Relaxed crystal structures

Ba5Zn5In (P-6m2), relaxed in r2SCAN:
{"group": "P-6m2", "cell": {"a": 6.064, "c": 11.057}, "sites": [["Ba", "1a", 0, 0, 0], ["Ba", "2h", "1/3", "2/3", 0.3327], ["Ba", "2i", "2/3", "1/3", 0.1939], ["Zn", "2g", 0, 0, 0.3555], ["Zn", "3k", 0.8071, 0.1929, 0.5], ["In", "1c", "1/3", "2/3", 0]]}

Ba2Zn6Ge3 (P-62m), relaxed in r2SCAN:
{"group": "P-62m", "cell": {"a": 7.936, "c": 4.328}, "sites": [["Ba", "2c", "1/3", "2/3", 0], ["Zn", "3f", 0.1821, 0, 0], ["Zn", "3g", 0.7138, 0, 0.5], ["Ge", "3g", 0.3528, 0, 0.5]]}

Ba4Ag3In (Pm), relaxed in r2SCAN:
{"group": "Pm", "cell": {"a": 8.976, "b": 5.102, "c": 6.54, "beta": 91}, "sites": [["Ba", "1a", 0.18, 0, 0.125], ["Ba", "1a", 0.6658, 0, 0.3823], ["Ba", "1b", 0.8071, 0.5, 0.8886], ["Ba", "1b", 0.31, 0.5, 0.6282], ["In", "1a", 0.0192, 0, 0.6144], ["Ag", "1a", 0.5214, 0, 0.8954], ["Ag", "1b", 0.959, 0.5, 0.4088], ["Ag", "1b", 0.4613, 0.5, 0.1161]]}

Ba4ZnO (R-3m), relaxed in r2SCAN:
{"group": "R-3m", "cell": {"a": 4.236, "c": 46.337}, "sites": [["O", "3a", 0, 0, 0], ["Zn", "3b", 0, 0, 0.5], ["Ba", "6c", 0, 0, 0.3024], ["Ba", "6c", 0, 0, 0.1168]]}

Ba7In3O2 (Cmmm), relaxed in r2SCAN:
{"group": "Cmmm", "cell": {"a": 5.395, "b": 26.651, "c": 5.594}, "sites": [["Ba", "2a", 0, 0, 0], ["Ba", "4i", 0, 0.2044, 0], ["Ba", "4i", 0, 0.4002, 0], ["Ba", "4j", 0, 0.1065, 0.5], ["In", "2c", 0.5, 0, 0.5], ["In", "4j", 0, 0.2916, 0.5], ["O", "4i", 0, 0.104, 0]]}

Ba7In3O2 (I4/mmm), relaxed in r2SCAN:
{"group": "I4/mmm", "cell": {"a": 5.453, "c": 29.242}, "sites": [["Ba", "2a", 0, 0, 0], ["Ba", "4e", 0, 0, 0.1982], ["Ba", "8g", 0, 0.5, 0.0943], ["In", "2b", 0, 0, 0.5], ["In", "4e", 0, 0, 0.3224], ["O", "4e", 0, 0, 0.0952]]}

BaAu3In3 (Pmmn), relaxed in r2SCAN:
{"group": "Pmmn", "origin": 2, "cell": {"a": 4.652, "b": 7.889, "c": 9.254}, "sites": [["Ba", "2a", 0.25, 0.25, 0.2309], ["Au", "2b", 0.25, 0.75, 0.4473], ["Au", "4e", 0.25, 0.025, 0.9107], ["In", "2b", 0.25, 0.75, 0.1307], ["In", "4e", 0.25, 0.0551, 0.6131]]}
